Relaxed point defects in Rh3Ni3GeAs3 (P-6m2)

Each is one defect in a periodic cell, named by the atoms that it adds and removes. Nearby atoms may have rearranged, and its site needn't be the most stable one. Unless it was free, the lattice is the bulk crystal's, which may come from another functional.

One interstitial He atom (As6Ge2HeNi6Rh6), relaxed in r2SCAN with the lattice free:
21
Lattice="3.5064 6.0732 0 3.5064 -6.0732 0 0 0 -7.1437" pbc="T T T"
Ni 3.506 -3.611 -5.35
Ni 2.132 -1.231 -5.35
Ni 4.881 -1.231 -5.35
As 1.839 1.062 -5.348
As 5.174 1.062 -5.348
As 3.506 3.95 -5.348
Ge 3.506 -2.024 -3.572
Rh 3.506 0.413 -3.572
Rh 2.111 2.83 -3.572
Rh 4.902 2.83 -3.572
Ni 3.506 -3.611 -1.794
Ni 2.132 -1.231 -1.794
Ni 4.881 -1.231 -1.794
As 1.839 1.062 -1.796
As 5.174 1.062 -1.796
As 3.506 3.95 -1.796
Ge 3.506 -2.024 0
He 0 0 0
Rh 3.506 0.412 0
Rh 2.11 2.831 0
Rh 4.903 2.831 0
